Relaxed crystal structures

CeFe4As12 (Im-3), relaxed in r2SCAN:
{"group": "Im-3", "cell": {"a": 8.268}, "sites": [["Ce", "2a", 0, 0, 0], ["Fe", "8c", 0.25, 0.25, 0.25], ["As", "24g", 0, 0.1552, 0.3433]]}

CeFeSi (P4/nmm), relaxed in r2SCAN:
{"group": "P4/nmm", "origin": 2, "cell": {"a": 4.105, "c": 6.709}, "sites": [["Ce", "2c", 0.25, 0.25, 0.685], ["Fe", "2a", 0.75, 0.25, 0], ["Si", "2c", 0.25, 0.25, 0.1724]]}

CeFeSi (P4/nmm), no spin, relaxed in r2SCAN:
{"group": "P4/nmm", "origin": 2, "cell": {"a": 4.027, "c": 6.712}, "sites": [["Ce", "2c", 0.25, 0.25, 0.6958], ["Fe", "2a", 0.75, 0.25, 0], ["Si", "2c", 0.25, 0.25, 0.1747]]}

CeFeNi4 (Cmmm), relaxed in r2SCAN:
{"group": "Cmmm", "cell": {"a": 5.036, "b": 8.262, "c": 3.999}, "sites": [["Ce", "2a", 0, 0, 0], ["Ni", "4i", 0, 0.3353, 0], ["Fe", "2c", 0.5, 0, 0.5], ["Ni", "4f", 0.25, 0.25, 0.5]]}

Ce2MgFe2 (P4/mbm), relaxed in r2SCAN:
{"group": "P4/mbm", "cell": {"a": 7.211, "c": 4.259}, "sites": [["Ce", "4h", 0.1775, 0.6775, 0.5], ["Fe", "4g", 0.3855, 0.8855, 0], ["Mg", "2a", 0, 0, 0]]}

CeTi7Fe8 (Pm-3m), relaxed in r2SCAN:
{"group": "Pm-3m", "cell": {"a": 6.087}, "sites": [["Ce", "1a", 0, 0, 0], ["Ti", "1b", 0.5, 0.5, 0.5], ["Ti", "3c", 0, 0.5, 0.5], ["Ti", "3d", 0.5, 0, 0], ["Fe", "8g", 0.2532, 0.2532, 0.2532]]}

CeFeRh6 (P4/mmm), relaxed in r2SCAN:
{"group": "P4/mmm", "cell": {"a": 3.921, "c": 7.795}, "sites": [["Ce", "1a", 0, 0, 0], ["Fe", "1b", 0, 0, 0.5], ["Rh", "1c", 0.5, 0.5, 0], ["Rh", "1d", 0.5, 0.5, 0.5], ["Rh", "4i", 0, 0.5, 0.2705]]}

CeFe3Rh12 (R-3m), relaxed in r2SCAN:
{"group": "R-3m", "cell": {"a": 5.438, "c": 26.651}, "sites": [["Ce", "3a", 0, 0, 0], ["Fe", "3b", 0, 0, 0.5], ["Fe", "6c", 0, 0, 0.25], ["Rh", "9e", 0.5, 0, 0], ["Rh", "9d", 0.5, 0, 0.5], ["Rh", "18h", 0.4962, 0.5038, 0.2468]]}

CeFe2Rh13 (R-3m), relaxed in r2SCAN:
{"group": "R-3m", "cell": {"a": 5.445, "c": 26.778}, "sites": [["Ce", "3a", 0, 0, 0], ["Rh", "3b", 0, 0, 0.5], ["Fe", "6c", 0, 0, 0.2512], ["Rh", "9e", 0.5, 0, 0], ["Rh", "9d", 0.5, 0, 0.5], ["Rh", "18h", 0.4973, 0.5027, 0.2473]]}

CeFe3Rh12 (I4/mmm), relaxed in r2SCAN:
{"group": "I4/mmm", "cell": {"a": 5.447, "c": 15.34}, "sites": [["Ce", "2a", 0, 0, 0], ["Fe", "2b", 0, 0, 0.5], ["Fe", "4e", 0, 0, 0.2454], ["Rh", "4c", 0, 0.5, 0], ["Rh", "4d", 0, 0.5, 0.25], ["Rh", "16m", 0.2574, 0.2574, 0.1301]]}

CeFe3Pd12 (R-3m), relaxed in r2SCAN:
{"group": "R-3m", "cell": {"a": 5.558, "c": 27.28}, "sites": [["Ce", "3a", 0, 0, 0], ["Fe", "3b", 0, 0, 0.5], ["Fe", "6c", 0, 0, 0.2488], ["Pd", "9e", 0.5, 0, 0], ["Pd", "9d", 0.5, 0, 0.5], ["Pd", "18h", 0.497, 0.503, 0.2475]]}

CeFe6Pd9 (R-3m), relaxed in r2SCAN:
{"group": "R-3m", "cell": {"a": 5.519, "c": 26.881}, "sites": [["Ce", "3a", 0, 0, 0], ["Fe", "3b", 0, 0, 0.5], ["Fe", "6c", 0, 0, 0.2442], ["Pd", "9e", 0.5, 0, 0], ["Fe", "9d", 0.5, 0, 0.5], ["Pd", "18h", 0.4977, 0.5023, 0.2445]]}

CeFe5Rh10 (I4/mmm), relaxed in r2SCAN:
{"group": "I4/mmm", "cell": {"a": 5.578, "c": 14.521}, "sites": [["Ce", "2a", 0, 0, 0], ["Fe", "2b", 0, 0, 0.5], ["Fe", "4e", 0, 0, 0.2436], ["Rh", "4c", 0, 0.5, 0], ["Fe", "4d", 0, 0.5, 0.25], ["Rh", "16m", 0.2584, 0.2584, 0.1359]]}

CeFe3Rh12 (P4/mmm), relaxed in r2SCAN:
{"group": "P4/mmm", "cell": {"a": 3.856, "c": 15.317}, "sites": [["Ce", "1a", 0, 0, 0], ["Fe", "1b", 0, 0, 0.5], ["Fe", "2g", 0, 0, 0.2596], ["Rh", "1c", 0.5, 0.5, 0], ["Rh", "1d", 0.5, 0.5, 0.5], ["Rh", "2h", 0.5, 0.5, 0.2583], ["Rh", "4i", 0, 0.5, 0.1402], ["Rh", "4i", 0, 0.5, 0.3797]]}

CeFe4Pd11 (C2/m), relaxed in r2SCAN:
{"group": "C2/m", "cell": {"a": 9.545, "b": 5.573, "c": 9.565, "beta": 108.51}, "sites": [["Ce", "2a", 0, 0, 0], ["Pd", "2b", 0, 0.5, 0], ["Pd", "4e", 0.25, 0.25, 0], ["Fe", "2d", 0, 0.5, 0.5], ["Fe", "2c", 0, 0, 0.5], ["Pd", "4f", 0.25, 0.25, 0.5], ["Fe", "4i", 0.2518, 0, 0.7467], ["Pd", "8j", 0.0043, 0.2527, 0.7364], ["Pd", "4i", 0.7511, 0, 0.7438]]}

CeFe4Pd11 (C2/m), relaxed in PBE:
{"group": "C2/m", "cell": {"a": 9.61, "b": 5.625, "c": 9.595, "beta": 108.36}, "sites": [["Ce", "2a", 0, 0, 0], ["Pd", "2b", 0, 0.5, 0], ["Pd", "4e", 0.25, 0.25, 0], ["Fe", "2d", 0, 0.5, 0.5], ["Fe", "2c", 0, 0, 0.5], ["Pd", "4f", 0.25, 0.25, 0.5], ["Fe", "4i", 0.2501, 0, 0.7457], ["Pd", "8j", 0.0041, 0.252, 0.7365], ["Pd", "4i", 0.7505, 0, 0.7435]]}
